Relaxed structures: K2Ag2TiSe4

In K2Ag2TiSe4, every Ag atom was replaced by Li, Cu or Au. Each began in the structure of K2Ag2TiSe4, and the atoms and the lattice relaxed within its symmetry.

K2Ag2TiSe4 (C222), relaxed in PBEsol (VASP):
{"group": "C222", "cell": {"a": 6.037, "b": 13.245, "c": 6.008}, "sites": [["Ag", "2a", 0, 0, 0], ["Ag", "2c", 0, 0.5, 0.5], ["K", "4k", 0.25, 0.25, 0.2593], ["Se", "8l", 0.2249, 0.3878, 0.7755], ["Ti", "2b", 0, 0.5, 0]]}

K2Ag2TiSe4 (C222), relaxed in rSCAN (VASP):
{"group": "C222", "cell": {"a": 6.123, "b": 13.484, "c": 6.089}, "sites": [["Ag", "2a", 0, 0, 0], ["Ag", "2c", 0, 0.5, 0.5], ["K", "4k", 0.25, 0.25, 0.2581], ["Se", "8l", 0.2215, 0.3892, 0.7784], ["Ti", "2b", 0, 0.5, 0]]}

K2Li2TiSe4 (C222), relaxed in PBEsol (VASP):
{"group": "C222", "cell": {"a": 6.039, "b": 13.03, "c": 6.009}, "sites": [["K", "4k", 0.25, 0.25, 0.256], ["Li", "2a", 0, 0, 0], ["Li", "2c", 0, 0.5, 0.5], ["Se", "8l", 0.2282, 0.395, 0.7715], ["Ti", "2b", 0, 0.5, 0]]}

K2Cu2TiSe4 (C222), relaxed in PBEsol (VASP) (doubtful: two programs disagree under PBEsol):
{"group": "C222", "cell": {"a": 5.686, "b": 13.177, "c": 5.683}, "sites": [["Cu", "2a", 0, 0, 0], ["Cu", "2c", 0, 0.5, 0.5], ["K", "4k", 0.25, 0.25, 0.2537], ["Se", "8l", 0.2454, 0.3963, 0.755], ["Ti", "2b", 0, 0.5, 0]]}

K2Cu2TiSe4 (C222), relaxed in r2SCAN (VASP) (doubtful: two programs disagree under PBEsol):
{"group": "C222", "cell": {"a": 5.748, "b": 13.377, "c": 5.74}, "sites": [["Cu", "2a", 0, 0, 0], ["Cu", "2c", 0, 0.5, 0.5], ["K", "4k", 0.25, 0.25, 0.2551], ["Se", "8l", 0.2432, 0.3972, 0.7571], ["Ti", "2b", 0, 0.5, 0]]}

K2Au2TiSe4 (C222), relaxed in PBEsol (VASP):
{"group": "C222", "cell": {"a": 5.984, "b": 13.168, "c": 5.962}, "sites": [["Au", "2a", 0, 0, 0], ["Au", "2c", 0, 0.5, 0.5], ["K", "4k", 0.25, 0.25, 0.2609], ["Se", "8l", 0.2286, 0.387, 0.7721], ["Ti", "2b", 0, 0.5, 0]]}

K2Au2TiSe4 (C222), relaxed in r2SCAN (VASP):
{"group": "C222", "cell": {"a": 6.047, "b": 13.415, "c": 6.019}, "sites": [["Au", "2a", 0, 0, 0], ["Au", "2c", 0, 0.5, 0.5], ["K", "4k", 0.25, 0.25, 0.2609], ["Se", "8l", 0.2264, 0.3884, 0.774], ["Ti", "2b", 0, 0.5, 0]]}

K2Au2TiSe4 (C222), relaxed in rSCAN (VASP):
{"group": "C222", "cell": {"a": 6.049, "b": 13.408, "c": 6.023}, "sites": [["Au", "2a", 0, 0, 0], ["Au", "2c", 0, 0.5, 0.5], ["K", "4k", 0.25, 0.25, 0.2609], ["Se", "8l", 0.2259, 0.3883, 0.7745], ["Ti", "2b", 0, 0.5, 0]]}

K2Au2TiSe4 (C222), held on the lattice of K2Ag2TiSe4, relaxed in HSE06 (VASP):
{"group": "C222", "cell": {"a": 6.18, "b": 13.554, "c": 6.152}, "sites": [["Au", "2a", 0, 0, 0], ["Au", "2c", 0, 0.5, 0.5], ["K", "4k", 0.25, 0.25, 0.254], ["Se", "8l", 0.2212, 0.392, 0.7786], ["Ti", "2b", 0, 0.5, 0]]}

K2Au2TiSe4 (C222), held on the lattice of K2Ag2TiSe4, relaxed in PBEsol (VASP):
{"group": "C222", "cell": {"a": 6.037, "b": 13.246, "c": 6.008}, "sites": [["Au", "2a", 0, 0, 0], ["Au", "2c", 0, 0.5, 0.5], ["K", "4k", 0.25, 0.25, 0.2592], ["Se", "8l", 0.2275, 0.3884, 0.773], ["Ti", "2b", 0, 0.5, 0]]}

K2Au2TiSe4 (C222), held on the lattice of K2Ag2TiSe4, relaxed in r2SCAN (VASP):
{"group": "C222", "cell": {"a": 6.128, "b": 13.494, "c": 6.092}, "sites": [["Au", "2a", 0, 0, 0], ["Au", "2c", 0, 0.5, 0.5], ["K", "4k", 0.25, 0.25, 0.2587], ["Se", "8l", 0.2247, 0.3901, 0.7754], ["Ti", "2b", 0, 0.5, 0]]}
